Relaxed surfaces of TiInSeBr5 (Pc)

Miller indices refer to the conventional cell with roughly a = 6.6 Å, b = 11.7 Å, c = 6.5 Å, beta = 108.3°. A slab's termination, or an adsorbate's site, needn't be the most stable one. Unless it was free, the lattice is the bulk crystal's, which may come from another functional.

A (010) slab (10 Br, 2 In, 2 Se and 2 Ti atoms), relaxed in r2SCAN+rVV10:
16
Lattice="6.5049 0 0 -2.1297 6.2528 0 0 0 24.2942" pbc="T T F"
Br 4.722 1.223 6.482
Br -0.348 4.929 6.46
In 4.378 6.198 7.557
Br 1.017 1.523 9.422
Br 3.45 4.705 9.499
Se 4.448 1.513 11.334
Br 0.011 4.828 11.299
Ti 6.44 0.169 11.38
Ti 3.187 0.169 12.914
Se 1.195 1.513 12.96
Br 3.263 4.828 12.995
Br 0.197 4.705 14.795
Br 4.27 1.523 14.872
In 1.126 6.198 16.737
Br 1.469 1.223 17.812
Br 2.904 4.929 17.835

A (010) slab with H added as an adsorbate (10 Br, 1 H, 2 In, 2 Se and 2 Ti atoms, net moment 1 μB), relaxed in r2SCAN+rVV10 with the first 11 atoms held:
17
Lattice="6.5049 0 0 -2.1297 6.2528 0 0 0 24.2942" pbc="T T F"
Br 4.722 1.223 5.232
Br -0.348 4.929 5.21
In 4.378 6.198 6.307
Br 1.017 1.523 8.172
Br 3.45 4.705 8.249
Br 0.011 4.828 10.049
Ti 6.44 0.169 10.13
Se 4.448 1.513 10.084
Ti 3.187 0.169 11.664
Se 1.195 1.513 11.71
Br 3.263 4.828 11.745
H 0.625 1.37 13.076
Br 0.145 4.721 13.575
Br 4.184 1.575 13.698
In 2.863 0.162 15.467
Br 0.811 1.487 15.85
Br 2.097 5.419 17.226

A (010) slab with H added as an adsorbate (10 Br, 1 H, 2 In, 2 Se and 2 Ti atoms, net moment 1 μB), relaxed in r2SCAN+rVV10 with the first 11 atoms held:
17
Lattice="6.5049 0 0 -2.1297 6.2528 0 0 0 24.2942" pbc="T T F"
Br 4.722 1.223 5.232
Br -0.348 4.929 5.21
In 4.378 6.198 6.307
Br 1.017 1.523 8.172
Br 3.45 4.705 8.249
Br 0.011 4.828 10.049
Ti 6.44 0.169 10.13
Se 4.448 1.513 10.084
Ti 3.187 0.169 11.664
Se 1.195 1.513 11.71
Br 3.263 4.828 11.745
Br 4.254 1.569 13.589
Br 0.229 4.72 13.56
In 3.12 0.101 15.52
Br 3.497 4.673 15.91
H 4.261 5.98 15.939
Br 0.889 1.489 15.962

A (010) slab (10 Br, 2 In, 2 Se and 2 Ti atoms), relaxed in r2SCAN+rVV10 with the first 11 atoms held:
16
Lattice="6.5049 0 0 -2.1297 6.2528 0 0 0 24.2942" pbc="T T F"
Br 4.722 1.223 5.232
Br -0.348 4.929 5.21
In 4.378 6.198 6.307
Br 1.017 1.523 8.172
Br 3.45 4.705 8.249
Br 0.011 4.828 10.049
Ti 6.44 0.169 10.13
Se 4.448 1.513 10.084
Ti 3.187 0.169 11.664
Se 1.195 1.513 11.71
Br 3.263 4.828 11.745
Br 4.236 1.52 13.642
Br 0.236 4.698 13.557
In 2.859 0.18 15.455
Br 0.845 1.513 15.895
Br 2.125 5.426 17.185
